Relaxed structures: amorphous SiO2/HfO2 with an oxide layer of 75% In and 25% Po

Each slab has the added oxide between SiO2 below and HfO2 above. Learned potentials melted, quenched and relaxed it. DFT then relaxed only its middle, for up to 12 steps.

A slab (Hf24In6O109Po2Si24), relaxed in r2SCAN:
165
Lattice="10.5 0 0 0 10.5 0 0 0 29" pbc="T T F"
O 0.8 4.905 5.167
O 2.121 7.28 5.151
O 0.813 2.128 5.512
O 10.127 7.461 5.522
O 3.674 9.359 5.456
O 4.831 1.484 5.56
O 3.021 3.514 5.628
Si 0.868 6.426 5.735
O 6.137 9.443 5.791
Si 1.425 3.586 5.915
O 0.05 10.174 5.925
Si 4.831 10.38 6.035
Si 3.241 7.932 6.123
Si 4.372 2.923 6.316
O 5.405 4.219 6.301
O 4.287 6.705 6.307
O 6.742 6.724 6.544
Si 9.913 8.779 6.476
Si 0.687 0.964 6.662
O 8.355 8.876 6.705
Si 6.857 8.357 6.787
Si 5.452 5.758 6.914
O 2.126 0.716 7.405
O 1.055 6.288 7.353
O 1.073 3.748 7.491
O 2.691 8.242 7.64
O 4.603 10.493 7.627
O 10.264 1.556 7.886
O 4.023 2.496 7.859
O 0.096 8.623 7.938
Si 1.317 7.613 8.243
Si 3.498 0.993 8.257
O 6.269 8.581 8.273
O 5.309 5.519 8.521
Si 0.381 2.865 8.645
O 9.676 3.643 9.373
O 3.189 0.627 9.796
O 1.385 2.41 9.843
O 1.246 7.495 9.812
Si 6.726 8.813 9.851
Si 4.893 5.337 10.027
O 7.761 7.6 10.21
O 4.372 3.859 10.303
O 7.308 10.291 10.293
O 3.774 6.449 10.366
Si 2.175 1.399 10.828
O 5.392 8.6 10.793
O 5.671 1.697 10.944
Si 9.14 3.647 10.906
O 6.043 5.809 11.044
O 8.237 2.292 11.141
O 8.422 5.083 11.074
Si 7.128 1.077 11.326
Si 7.537 6.415 11.337
Si 1.475 7.565 11.372
Si 4.336 7.561 11.405
Si 4.616 2.788 11.476
O 1.216 0.474 11.745
O 2.909 8.328 11.708
O 1.44 6.038 11.848
O 3.18 2.146 11.857
O 10.413 3.717 11.928
O 0.511 8.509 12.254
Si 0.615 4.954 12.748
O 5.194 3.545 12.754
O 7.608 7.076 12.771
O 7.065 0.608 12.885
O 4.655 7.031 12.946
Si 0.81 9.954 12.958
O 10.022 5.825 13.514
O 1.748 4.362 13.721
O 10.024 10.314 13.824
O 2.101 9.83 14.066
Si 5.533 3.919 14.267
Po 3.127 7.717 14.29
O 6.742 4.98 14.386
In 6.57 7.185 14.52
Po 6.128 0.256 14.742
In 8.874 5.051 14.922
O 7.433 9.106 14.933
O 5.981 2.529 15.01
O 4.291 4.55 15.058
O 4.785 8.361 15.166
O 8.826 3.042 15.351
Hf 2.396 4.346 15.561
Hf 9.345 9.674 15.611
O 0.081 8.152 15.806
In 2.129 0.393 15.94
O 1.938 2.463 15.88
O 2.608 6.542 15.975
O 4.227 0.67 16.197
O 7.58 0.765 16.224
O 0.362 4.902 16.155
O 7.921 6.48 16.164
O 0.058 0.559 16.388
In 10.435 2.646 16.57
In 7.169 2.981 16.66
Hf 0.535 6.705 17.006
O 2.612 4.572 17.724
O 8.673 4.183 17.757
O 5.999 4.433 17.781
O 8.872 9.356 17.779
O 2.54 10.092 17.912
O 5.709 6.986 17.951
Hf 7.498 5.957 18.09
In 3.801 6.21 18.089
O 5.832 9.74 18.093
Hf 4.321 0.596 18.204
Hf 7.605 0.324 18.321
O 6.111 1.845 18.334
O 9.583 6.76 18.422
O 1.812 7.31 18.386
O 0.619 2.676 18.562
O 8.691 1.726 19.119
O 3.767 2.269 19.244
Hf 2.182 3.582 19.42
Hf 5.575 3.481 19.511
Hf 9.371 3.505 19.525
Hf 2.336 8.862 19.518
Hf 5.737 8.354 19.568
Hf 9.206 8.418 19.55
O 7.475 7.264 19.71
O 3.929 7.517 19.735
O 7.454 4.459 20.004
O 4.037 4.714 19.978
O 0.446 9.438 20.009
O 4.077 10.001 20.028
O 0.53 4.65 20.096
O 7.561 9.781 20.059
O 2.256 3.405 21.669
O 5.753 3.406 21.671
O 9.255 3.401 21.673
O 2.256 8.653 21.685
O 5.754 8.654 21.685
O 9.255 8.65 21.684
O 2.256 0.679 21.872
O 5.758 0.679 21.875
O 9.256 0.674 21.877
O 2.255 5.931 21.87
O 5.761 5.931 21.875
O 9.258 5.929 21.871
Hf 0.506 4.816 22.155
Hf 4.007 4.819 22.155
Hf 7.508 4.817 22.158
Hf 0.507 10.065 22.169
Hf 4.006 10.066 22.169
Hf 7.505 10.064 22.17
Hf 2.257 2.155 23.254
Hf 5.757 2.155 23.256
Hf 9.257 2.15 23.257
Hf 2.257 7.398 23.264
Hf 5.758 7.4 23.266
Hf 9.258 7.397 23.264
O 0.509 3.445 23.626
O 4.003 3.447 23.626
O 7.502 3.443 23.628
O 0.507 8.692 23.64
O 4.005 8.692 23.64
O 7.502 8.691 23.642
O 0.507 1.007 23.687
O 4.007 1.008 23.685
O 7.507 1.005 23.69
O 0.506 6.251 23.686
O 4.006 6.252 23.684
O 7.512 6.25 23.689

A slab (Hf24In6O109Po2Si24), relaxed in r2SCAN:
165
Lattice="10.5 0 0 0 10.5 0 0 0 29" pbc="T T F"
O 8.537 1.519 5.135
O 7.318 6.586 5.237
O 7.627 9.33 5.171
O 8.149 4.062 5.41
O 9.685 7.836 5.367
O 0.241 3.421 5.478
O 1.026 5.926 5.641
Si 9.214 2.897 5.794
O 5.529 4.662 5.782
Si 8.112 7.9 5.801
Si 7.677 0.293 5.866
O 2.837 4.144 6.029
Si 7.079 5.138 5.971
Si 0.442 7.311 6.22
O 6.146 0.677 6.299
Si 1.261 4.443 6.279
O 1.574 8.473 6.486
Si 4.309 4.074 6.708
O 4.557 2.524 7.02
O 8.451 0.153 7.284
O 9.367 2.627 7.392
O 7.882 7.853 7.422
Si 5.653 1.527 7.619
O 7.405 5.312 7.563
O 10.353 6.924 7.671
O 3.285 7.091 7.783
O 0.984 4.418 7.899
Si 2.449 8.462 7.869
O 4.376 4.827 8.142
Si 8.473 1.536 8.152
O 7.002 2.208 8.222
O 3.362 9.729 8.217
Si 7.291 6.694 8.411
O 5.745 7.101 8.56
Si 4.351 6.326 8.718
O 5.354 0.54 8.809
Si 0.168 7.403 9.18
O 1.529 8.28 9.19
Si 4.035 0.017 9.492
Si 0.586 4.457 9.477
O 9.124 1.151 9.569
O 9.655 8.477 9.799
O 7.965 6.604 9.87
O 0.269 5.989 9.968
O 3.31 1.337 10.147
O 9.969 3.503 10.19
O 1.99 4.087 10.155
O 3.785 6.143 10.243
O 7.055 8.972 10.27
Si 8.339 8.035 10.63
Si 9.499 2.064 10.85
O 4.515 9.628 10.763
Si 2.964 4.988 11.068
Si 5.985 9.295 11.434
Si 3.917 2.174 11.472
O 3.985 3.805 11.546
O 5.49 1.884 11.626
O 0.221 1.419 11.704
O 8.154 2.154 11.751
O 8.699 8.061 12.151
O 5.665 7.987 12.32
O 2.213 5.582 12.36
O 6.726 10.386 12.384
Po 1.559 0.083 12.5
Si 6.829 1.519 12.492
O 2.962 1.629 12.674
In 0.573 5.208 13.636
Si 5.538 7.824 13.926
O 0.181 9.857 13.864
O 6.834 2.011 13.992
O 9.335 6.123 14.042
In 8.986 8.27 14.121
O 1.206 3.361 14.223
O 4.453 6.694 14.252
O 2.533 10.287 14.427
Po 3.737 4.81 14.455
O 5.008 9.24 14.507
O 6.983 7.476 14.554
O 2.086 6.092 14.964
O 5.7 4.532 15.171
In 7.619 5.566 15.218
Si 3.941 10.129 15.299
O 4.695 0.983 15.831
In 6.352 2.637 15.845
Hf 0.886 9.954 15.912
O 10.318 1.261 16.048
O 9.154 9.169 15.95
Hf 1.155 2.858 16.109
O 0.691 7.79 16.25
O 8.113 3.815 16.319
O 0.304 4.966 16.342
O 3.168 3.957 16.353
Si 1.282 6.294 16.4
O 3.19 9.333 16.542
O 2.217 1.222 16.691
O 8.261 6.45 16.977
O 2.321 6.177 17.67
Hf 9.158 8.17 17.745
Hf 3.937 1.139 17.838
O 5.441 2.865 17.801
Hf 9.144 4.662 17.924
O 0.331 9.764 17.931
O 0.243 3.116 17.993
O 5.348 9.938 18.03
In 9.562 1.15 18.051
O 4.976 6.385 18.101
In 3.994 8.302 18.219
Hf 3.787 4.652 18.277
O 10.208 6.461 18.366
O 8.271 10.132 18.517
O 8.276 2.614 18.715
O 3.05 2.74 18.781
O 7.61 7.905 19.142
O 3.002 0.08 19.202
O 7.639 4.929 19.295
O 2.445 8.055 19.532
Hf 6.591 9.798 19.546
Hf 6.562 3.02 19.562
Hf 6.368 6.437 19.599
Hf 1.298 3.093 19.732
Hf 1.191 6.47 19.661
Hf 1.303 9.784 19.71
O 2.49 4.863 19.8
O 0.297 1.201 20.031
O 5.732 1.196 20.024
O 5.192 4.586 20.023
O 10.478 4.617 20.141
O 5.277 8.208 20.14
O 0 8.204 20.196
O 1.228 2.918 21.779
O 6.475 2.923 21.758
O 1.226 6.423 21.781
O 6.473 6.427 21.76
O 1.227 9.925 21.78
O 6.473 9.934 21.756
O 3.946 2.925 21.962
O 9.2 2.92 21.966
O 3.943 6.427 21.958
O 9.2 6.423 21.969
O 3.944 9.926 21.96
O 9.2 9.922 21.964
Hf 5.063 1.176 22.241
Hf 5.062 4.676 22.241
Hf 5.061 8.178 22.239
Hf 10.318 1.171 22.261
Hf 10.315 4.671 22.263
Hf 10.316 8.174 22.263
Hf 7.723 2.921 23.347
Hf 7.723 6.424 23.348
Hf 7.723 9.925 23.345
Hf 2.482 2.922 23.36
Hf 2.482 6.424 23.361
Hf 2.482 9.924 23.361
O 1.187 1.175 23.738
O 6.431 1.18 23.717
O 1.185 4.673 23.738
O 6.43 4.678 23.715
O 1.186 8.175 23.738
O 6.431 8.183 23.71
O 3.631 1.173 23.778
O 8.873 1.17 23.779
O 3.629 4.675 23.776
O 8.869 4.671 23.779
O 3.631 8.174 23.777
O 8.87 8.174 23.781

A slab (Hf24In6O109Po2Si24), relaxed in r2SCAN:
165
Lattice="10.5 0 0 0 10.5 0 0 0 29" pbc="T T F"
O 0.289 7.352 5.174
O 8.168 8.371 5.173
O 7.539 0.433 5.333
O 5.524 9.154 5.304
O 8.546 5.795 5.382
O 2.95 8.216 5.379
O 7.878 3.098 5.708
Si 9.219 7.242 5.707
Si 7.068 9.426 5.774
O 3.415 0.221 6.035
Si 4.06 9.236 6.034
O 9.895 1.526 6.101
O 10.325 4.081 6.079
Si 1.636 7.568 6.101
Si 8.265 1.59 6.21
O 1.94 2.366 6.228
Si 8.732 4.411 6.201
Si 0.412 2.685 6.644
O 2.099 6.208 6.873
Si 2.875 1.327 7.079
O 9.375 7.399 7.324
O 1.203 8.597 7.29
O 7.112 9.356 7.406
O 4.313 8.902 7.585
O 4.19 2.051 7.724
O 8.316 4.594 7.745
O 7.849 1.303 7.788
O 9.588 9.929 8.038
Si 10.303 8.498 8.088
O 1.874 0.763 8.268
O 0.317 2.795 8.273
O 5.764 4.244 8.274
O 3.12 4.274 8.299
Si 2.657 5.803 8.348
Si 8.041 10.284 8.374
Si 4.426 3.384 8.627
O 3.954 6.67 8.804
Si 7.209 4.644 8.935
Si 4.151 8.26 9.043
Si 1.032 1.73 9.267
O 1.411 5.907 9.379
O 7.131 6.137 9.541
O 10.424 8.065 9.645
O 2.861 8.711 9.929
O 5.436 8.704 9.89
O 7.547 10.159 9.9
O 0.071 0.842 10.2
O 4.629 3.048 10.172
O 7.641 3.691 10.239
O 2.051 2.474 10.264
Si 0.516 6.747 10.389
Si 6.191 9.834 10.778
O 5.324 0.677 11.052
O 9.767 6.007 11.085
Po 7.942 7.038 11.271
Si 4.915 2.187 11.483
Si 2.482 8.602 11.509
O 1.456 7.26 11.652
Si 0.386 0.429 11.758
Si 2.085 2.728 11.875
Si 7.463 3.759 11.856
O 1.648 9.906 11.863
O 1.882 4.281 12.092
O 6.559 9.118 12.16
O 6.119 2.938 12.273
O 7.404 5.354 12.339
O 9.564 10.255 12.287
O 3.572 2.204 12.396
O 0.936 1.77 12.512
O 3.693 8.236 12.452
O 8.616 3.113 12.827
In 1.361 5.726 13.33
O 8.543 7.697 13.254
Po 8.269 9.756 13.879
In 4.704 8.818 14.073
Si 8.653 2.834 14.447
In 8.269 6.099 14.635
O 10.417 5.912 14.706
O 2.78 5.714 14.79
O 6.127 6.264 14.861
O 6.52 9.017 14.945
O 7.628 1.708 15.016
O 10.127 2.603 15.008
O 9.769 9.406 15.134
O 3.648 10.244 15.159
O 7.997 4.106 15.267
In 3.586 1.655 15.81
O 2.019 2.856 15.788
Hf 4.505 5.583 15.824
O 4.963 3.346 15.928
O 4.276 7.699 15.918
Si 0.535 2.758 16.374
In 1.289 6.043 16.427
O 8.38 7.125 16.439
O 1.42 8.248 16.392
Hf 6.784 2.936 16.543
Hf 6.442 7.894 16.655
Hf 9.736 8.555 16.933
O 0.238 4.204 17.124
Hf 3.187 9.076 17.07
O 7.947 9.53 17.253
O 0.18 1.55 17.412
O 5.808 6.068 17.411
O 3.135 5.375 17.452
O 3.224 0.616 17.628
O 5.236 9.244 17.678
O 6.764 1.415 17.86
O 0.052 6.817 18.093
O 7.125 3.974 18.254
O 10.333 9.368 18.776
O 7.052 7.866 18.907
O 2.582 8.312 18.855
Hf 6.764 9.854 18.855
O 2.156 3.059 19.235
In 10.293 4.498 19.169
Hf 6.824 5.946 19.186
Hf 10.303 0.966 19.272
O 4.785 3.027 19.309
Hf 3.381 4.636 19.265
Hf 3.421 1.479 19.441
O 9.143 2.73 19.435
Hf 7.045 2.381 19.576
Hf 0.9 7.774 19.576
O 8.336 0.413 19.889
O 5.306 0.483 19.938
O 1.56 5.63 19.915
O 1.635 0.483 19.992
O 8.661 5.525 19.957
O 5.071 5.573 20.002
O 3.394 1.695 21.59
O 6.891 1.692 21.589
O 10.394 1.69 21.589
O 3.387 6.943 21.585
O 6.894 6.941 21.587
O 10.396 6.94 21.587
O 3.392 4.417 21.78
O 6.894 4.415 21.78
O 10.393 4.412 21.776
O 3.394 9.669 21.781
O 6.893 9.665 21.779
O 10.394 9.664 21.778
Hf 1.644 0.285 22.072
Hf 5.144 0.285 22.073
Hf 8.644 0.282 22.071
Hf 1.642 5.534 22.069
Hf 5.143 5.532 22.068
Hf 8.645 5.532 22.069
Hf 3.393 2.949 23.173
Hf 6.893 2.947 23.172
Hf 10.393 2.948 23.171
Hf 3.392 8.197 23.169
Hf 6.893 8.198 23.169
Hf 10.393 8.197 23.17
O 1.643 1.657 23.544
O 5.144 1.658 23.546
O 8.643 1.656 23.541
O 1.643 6.906 23.543
O 5.139 6.907 23.536
O 8.645 6.906 23.539
O 1.641 4.099 23.598
O 5.143 4.099 23.598
O 8.645 4.098 23.599
O 1.642 9.348 23.599
O 5.144 9.347 23.598
O 8.642 9.347 23.598

A slab (Hf24In6O109Po2Si24), relaxed in r2SCAN:
165
Lattice="10.5 0 0 0 10.5 0 0 0 29" pbc="T T F"
O 8.62 4.161 5.152
O 5.714 4.137 5.344
O 0.747 5.16 5.31
O 2.702 7.331 5.437
O 5.277 7.773 5.624
O 3.892 2.138 5.772
Si 7.195 4.681 5.822
O 7.341 6.293 5.761
O 3.81 9.864 5.949
Si 10.064 4.243 5.971
Si 2.022 5.938 6.027
O 3.202 4.806 6.06
Si 4.367 3.67 6.194
Si 3.845 8.242 6.191
O 0.061 2.708 6.321
O 7.486 8.92 6.41
Si 6.628 7.547 6.478
O 9.301 0.423 6.59
Si 3.911 0.792 6.73
Si 8.727 9.537 7.241
O 9.757 8.275 7.323
Si 9.943 1.676 7.445
O 7.202 4.192 7.36
O 9.688 4.899 7.423
O 1.394 6.51 7.409
O 2.667 0.768 7.74
O 5.21 1.019 7.726
O 4.679 3.568 7.784
O 3.847 7.892 7.795
O 6.277 7.185 8.044
Si 0.535 7.675 8.13
Si 8.517 4.153 8.28
O 8.979 2.593 8.396
O 1.433 8.998 8.373
O 0.371 0.977 8.576
Si 5.148 2.332 8.712
O 8.257 10.079 8.691
Si 1.675 0.043 8.777
Si 4.896 7.31 8.902
O 6.703 2.198 9.191
Si 7.45 0.737 9.583
O 0.025 7.169 9.618
O 8.227 4.77 9.709
O 4.586 5.945 9.778
O 4.21 2.245 9.977
O 4.893 8.339 10.117
O 6.197 10.435 10.118
O 2.117 0.176 10.297
O 8.292 1.236 10.884
Si 9.98 7.411 11.15
Si 5.508 9.416 11.136
Si 8.002 5.023 11.288
Si 4.874 5.677 11.399
O 9.082 8.699 11.392
Si 4.496 2.589 11.521
O 6.518 5.604 11.562
Si 2.811 0.318 11.73
O 4.31 4.162 11.726
O 9.213 6.035 11.685
O 4.287 10.262 11.75
O 3.083 1.932 12.101
Si 7.617 2.062 12.111
O 5.964 2.168 12.083
O 8.182 3.605 12.113
O 0.765 7.603 12.187
O 6.392 8.873 12.31
O 4.104 6.569 12.473
O 0.513 1.758 12.667
O 1.986 9.959 12.775
Po 1.345 3.516 12.946
In 8.164 9.246 13.167
Si 1.046 8.768 13.278
O 8.048 1.177 13.425
O 10.297 9.559 14.011
O 4.247 1.147 14.3
O 2.825 3.59 14.292
In 9.9 1.379 14.368
In 3.644 6.963 14.456
O 1.746 8.137 14.609
O 0.228 3.447 14.685
O 4.944 8.387 14.861
O 7.92 8.665 15.088
Po 4.798 2.752 15.228
In 4.558 10.099 15.678
O 2.795 5.783 15.93
O 9.415 6.629 16.035
Si 7.959 7.373 16.017
O 6.656 6.416 16.101
Hf 0.82 9.362 16.124
O 10.062 0.532 16.182
O 5.992 1.377 16.214
In 1.731 3.943 16.174
O 2.495 10.364 16.215
O 3.472 2.626 16.76
O 0.923 7.874 17.546
O 0.98 2.425 17.707
O 7.998 7.795 17.689
O 0.955 5.097 17.825
O 4.6 7.757 17.81
O 4.56 0.07 17.936
O 8.119 2.405 17.905
O 4.647 5.077 17.907
In 2.858 6.48 17.927
Hf 9.783 6.394 18.041
O 8.078 10.379 18
Hf 2.642 1.048 18.078
O 8.068 5.228 18.081
Hf 6.206 6.412 18.103
O 0.928 10.347 18.1
Hf 6.491 1.107 18.16
Hf 9.74 1.179 18.241
O 6.065 2.657 19.33
O 2.888 2.609 19.404
Hf 8.047 3.807 19.434
Hf 4.541 9.018 19.414
Hf 1.038 3.78 19.456
Hf 4.476 3.92 19.504
Hf 1.021 8.921 19.527
Hf 8.028 8.988 19.468
O 9.773 7.814 19.559
O 2.738 7.89 19.558
O 6.312 7.865 19.637
O 9.849 2.619 19.706
O 2.728 5.125 19.893
O 6.279 5.131 19.929
O 9.86 5.127 19.873
O 2.775 10.409 19.858
O 6.293 10.39 19.89
O 9.742 10.389 19.94
O 1.026 3.988 21.567
O 4.525 3.993 21.565
O 8.033 3.988 21.567
O 1.03 9.237 21.575
O 4.529 9.241 21.573
O 8.038 9.236 21.576
O 1.025 1.265 21.77
O 4.527 1.267 21.765
O 8.03 1.263 21.769
O 1.028 6.515 21.768
O 4.529 6.519 21.76
O 8.03 6.516 21.765
Hf 2.779 5.405 22.049
Hf 6.278 5.406 22.048
Hf 2.776 0.153 22.058
Hf 6.277 0.154 22.057
Hf 9.779 0.151 22.061
Hf 9.779 5.403 22.053
Hf 4.526 2.743 23.149
Hf 1.026 2.742 23.155
Hf 8.027 2.74 23.153
Hf 1.029 7.988 23.159
Hf 4.531 7.989 23.155
Hf 8.032 7.987 23.158
O 2.776 4.038 23.524
O 6.275 4.036 23.519
O 9.777 4.036 23.529
O 2.778 9.285 23.531
O 6.28 9.285 23.529
O 9.782 9.283 23.538
O 2.777 1.597 23.58
O 6.275 1.596 23.578
O 9.776 1.595 23.583
O 2.783 6.842 23.577
O 6.279 6.843 23.576
O 9.778 6.841 23.581

A slab (Hf24In6O109Po2Si24), relaxed in r2SCAN:
165
Lattice="10.5 0 0 0 10.5 0 0 0 29" pbc="T T F"
O 6.755 5.609 5.209
O 3.919 6.022 5.199
O 9.316 6.219 5.216
O 10.026 8.776 5.215
O 8.464 3.611 5.383
O 1.366 6.71 5.381
O 8.96 0.891 5.598
Si 8.218 5.173 5.782
Si 10.4 7.28 5.783
O 2.693 2.35 5.896
O 5.055 3.831 5.95
Si 5.292 5.45 5.882
O 0.951 0.298 6.063
Si 9.948 10.167 6.066
Si 2.692 6.386 6.233
Si 8.991 2.382 6.302
O 4.995 1.237 6.59
Si 4.161 2.634 6.567
O 0.071 2.704 6.575
Si 1.38 1.749 6.661
O 3.12 7.67 7.127
O 5.401 6.365 7.249
O 5.299 9.043 7.201
O 2.547 5.173 7.326
O 8.339 5.241 7.401
O 10.437 7.407 7.414
O 9.418 9.768 7.564
Si 5.199 0.071 7.716
O 8.08 2.36 7.656
Si 4.609 7.704 7.784
O 3.86 3.095 8.09
O 1.715 1.569 8.225
O 6.625 0.3 8.424
Si 9.597 8.398 8.414
O 3.906 0.121 8.695
Si 3.162 4.442 8.654
O 8.208 7.57 8.683
Si 8.342 5.941 8.842
Si 7.59 1.493 8.988
Si 2.653 0.838 9.35
O 4.332 5.205 9.439
O 4.93 7.675 9.358
O 6.911 5.643 9.582
O 8.747 0.682 9.793
O 2.041 4.192 9.828
O 9.537 5.401 9.751
Si 5.46 6.247 9.935
O 10.087 8.828 9.865
O 1.816 10.14 10.018
O 6.952 2.47 10.135
O 3.291 1.696 10.583
Si 9.229 9.966 10.715
Si 9.423 5.223 11.375
Si 1.897 4.312 11.465
O 5.377 6.432 11.541
O 8.095 9.127 11.5
Si 1.347 9.825 11.527
Si 7.101 3.035 11.688
O 8.443 3.989 11.735
O 10.362 10.476 11.723
O 0.464 4.982 11.841
O 5.729 3.899 12.041
O 8.72 6.552 11.956
O 3.212 5.061 12.055
O 1.734 8.409 12.146
Si 2.975 1.674 12.18
O 1.921 2.909 12.306
Si 4.791 5.18 12.39
O 2.151 0.325 12.563
Si 8.457 7.999 12.627
O 7.289 1.902 12.801
O 4.191 1.577 13.217
O 9.828 8.39 13.42
O 7.358 8.056 13.791
O 4.917 5.662 13.938
In 2.206 8.948 14.083
O 4.197 9.168 14.493
In 5.553 7.693 14.564
In 7.557 1.449 14.77
O 9.298 0.39 15
Hf 4.263 0.924 15.099
O 9.29 6.267 15.308
O 2.246 0.298 15.398
Po 9.573 8.23 15.42
In 0.47 1.356 15.484
O 1.091 7.94 15.464
O 4.503 2.766 15.608
In 5.521 4.519 15.604
O 6.131 0.245 15.714
O 7.418 3.37 15.785
O 0.548 3.31 15.966
In 9.271 4.448 16.117
O 6.209 6.493 16.08
O 0.191 1.323 17.737
O 7.975 1.48 17.739
O 2.659 4.9 17.718
O 7.927 8.487 17.67
O 2.675 1.503 17.82
O 5.385 4.719 17.764
O 0.033 4.907 17.848
O 7.909 4.982 17.817
O 2.731 8.624 17.793
O 5.442 8.557 17.812
O 0.102 8.721 17.804
O 5.464 1.506 17.944
Po 1.536 6.808 17.927
Hf 6.72 6.828 18.026
Hf 6.695 10.278 18.005
Hf 1.479 3.244 18.056
Hf 6.798 3.141 18.178
Hf 1.575 10.268 18.237
Hf 9.358 1.444 19.308
Hf 4.091 4.931 19.308
Hf 4.148 8.53 19.339
Hf 9.294 8.529 19.324
Hf 4.082 1.527 19.38
Hf 9.281 5.019 19.409
O 2.99 6.738 19.456
O 8.222 6.778 19.544
O 8.191 10.237 19.51
O 8.241 3.206 19.605
O 2.963 3.258 19.589
O 0.283 3.167 19.733
O 5.492 6.701 19.705
O 0.27 6.768 19.715
O 2.99 10.263 19.681
O 5.525 3.247 19.831
O 5.531 10.218 19.767
O 0.265 10.272 19.827
O 4.378 1.484 21.46
O 9.629 1.489 21.458
O 4.382 4.985 21.461
O 9.632 4.99 21.459
O 4.384 8.49 21.463
O 9.636 8.482 21.461
O 1.653 1.484 21.654
O 6.903 1.485 21.657
O 1.657 4.985 21.656
O 6.907 4.986 21.655
O 1.662 8.484 21.654
O 6.909 8.483 21.656
Hf 0.539 3.235 21.941
Hf 5.789 3.236 21.944
Hf 0.541 6.735 21.945
Hf 5.793 6.734 21.945
Hf 0.542 10.233 21.941
Hf 5.79 10.233 21.945
Hf 3.125 1.483 23.043
Hf 8.374 1.485 23.042
Hf 3.125 4.982 23.044
Hf 8.376 4.985 23.044
Hf 3.128 8.483 23.046
Hf 8.379 8.484 23.044
O 4.416 3.234 23.413
O 9.666 3.237 23.41
O 4.419 6.732 23.414
O 9.67 6.734 23.416
O 4.419 10.235 23.418
O 9.668 10.237 23.409
O 1.976 3.232 23.47
O 7.226 3.236 23.471
O 1.978 6.735 23.474
O 7.229 6.734 23.473
O 1.977 10.232 23.47
O 7.228 10.233 23.471

A slab (Hf24In6O109Po2Si24), relaxed in r2SCAN:
165
Lattice="10.5 0 0 0 10.5 0 0 0 29" pbc="T T F"
O 10.09 9.16 5.14
O 9.346 1.275 5.224
O 10.116 6.56 5.209
O 9.196 4.045 5.355
O 2.081 8.043 5.449
Si 0.441 7.893 5.721
O 7.469 5.895 5.89
Si 9.2 10.285 5.916
Si 9.087 5.543 6.001
O 4.703 9.292 6.04
O 7.614 9.796 6.012
Si 9.341 2.633 6.145
O 5.853 1.203 6.206
O 4.55 5.86 6.196
Si 3.198 8.731 6.521
Si 6.062 10.117 6.551
O 5.995 3.833 6.667
Si 6.083 5.442 6.663
O 0.166 2.857 7.047
Si 6.465 2.39 7.149
O 8.076 2.392 7.124
O 2.293 9.936 7.116
O 10.027 10.475 7.321
Si 3.392 6.002 7.398
O 0.282 7.858 7.363
O 1.754 5.787 7.464
O 9.614 5.577 7.577
O 3.493 7.612 7.674
Si 1.002 10.329 8.015
O 6.267 6.156 8.106
Si 0.398 6.431 8.173
O 6.15 9.936 8.168
O 3.85 4.76 8.367
O 1.461 1.271 8.597
Si 0.568 2.601 8.589
O 6.029 2.026 8.667
O 1.419 3.694 9.301
O 0.899 9.39 9.343
Si 6.241 0.571 9.352
O 9.701 2.209 9.352
Si 2.358 4.958 9.47
O 1.076 6.191 9.627
Si 6.177 6.361 9.728
O 7.672 0.608 10.129
O 6.175 4.84 10.325
O 4.928 7.247 10.251
O 7.472 7.078 10.43
O 5.137 0.294 10.513
Si 9.05 1.376 10.55
O 9.811 7.907 10.766
Si 0.258 9.231 10.814
O 3.001 5.006 10.894
O 9.952 0.154 11.146
O 5.023 2.761 11.392
Si 8.694 6.98 11.504
O 8.82 2.538 11.636
Si 4.547 1.263 11.704
Si 5.746 4.145 11.694
O 9.016 5.367 11.705
In 3.717 6.668 11.745
O 3.005 1.152 11.94
O 1.317 9.069 12.011
Si 8.599 3.944 12.417
O 7.005 3.908 12.706
O 4.922 5.145 12.674
O 8.444 7.678 12.974
In 1.667 0.25 13.123
O 5.409 0.816 13.075
Po 6.51 9.609 13.241
O 1.371 4.158 13.363
O 2.716 6.586 13.487
O 4.745 8.681 13.628
O 0.291 1.576 13.85
O 9.352 3.788 13.814
Si 0.319 3.172 14.173
Si 1.931 5.359 14.322
In 5.131 4.665 14.648
In 9.511 7.217 14.837
O 7.151 0.099 14.883
O 2.361 9.833 14.864
O 0.832 6.28 15.079
O 5.329 6.621 15.24
Po 3.463 8.073 15.213
O 3.111 4.675 15.276
O 7.934 6.032 15.341
O 3.541 1.87 15.682
O 0.63 3.485 15.697
In 5.513 1.247 15.781
In 9.178 0.459 15.944
O 6.013 3.286 15.853
O 9.899 8.93 15.967
Si 6.704 6.669 16.164
O 6.921 8.246 16.387
O 8.475 2.32 16.722
O 4.122 9.325 16.711
Hf 2.375 0.491 16.776
O 0.53 1.118 16.798
Hf 3.374 3.617 17.259
O 6.413 5.652 17.419
Hf 10.323 3.15 17.532
O 5.859 0.431 17.678
Hf 7.107 3.617 17.724
O 3.711 5.575 17.705
O 1.789 9.266 17.823
O 8.914 4.6 17.906
O 8.644 10.237 17.856
O 1.613 4.021 18.079
O 3.276 1.615 18.196
Hf 10.286 8.807 18.208
Hf 6.912 9.084 18.23
O 5.112 3.338 18.384
O 0.322 6.936 18.656
O 8.41 7.781 18.75
Hf 3.582 8.719 18.721
O 5.447 7.807 18.796
O 10.126 2.192 19.207
O 7.152 2.231 19.264
Hf 5.038 5.804 19.265
Hf 5.195 1.339 19.382
Hf 1.786 5.628 19.445
Hf 8.88 5.942 19.456
Hf 8.759 0.926 19.582
O 3.121 7.159 19.698
O 6.995 5.048 19.805
O 10.213 9.861 19.87
O 3.892 10.192 19.877
O 6.894 10.203 19.946
O 3.502 4.637 20.033
O 10.475 4.863 20.036
O 1.722 0.799 21.598
O 5.233 0.794 21.603
O 8.733 0.798 21.6
O 1.717 6.047 21.596
O 5.232 6.044 21.597
O 8.721 6.049 21.598
O 1.722 3.523 21.789
O 5.225 3.518 21.787
O 8.723 3.522 21.791
O 1.728 8.773 21.785
O 5.23 8.771 21.79
O 8.729 8.772 21.796
Hf 3.474 4.637 22.076
Hf 6.974 4.641 22.081
Hf 10.471 4.641 22.079
Hf 3.478 9.889 22.082
Hf 6.981 9.889 22.084
Hf 10.478 9.893 22.082
Hf 1.723 2.056 23.18
Hf 5.226 2.056 23.182
Hf 8.725 2.056 23.182
Hf 1.724 7.307 23.175
Hf 5.227 7.303 23.179
Hf 8.727 7.304 23.183
O 3.475 0.764 23.549
O 3.475 6.014 23.541
O 6.982 0.765 23.553
O 10.478 0.765 23.556
O 3.474 3.205 23.607
O 6.971 3.207 23.611
O 10.473 3.208 23.609
O 6.976 6.014 23.555
O 10.472 6.015 23.551
O 3.475 8.454 23.607
O 6.975 8.456 23.612
O 10.481 8.456 23.609
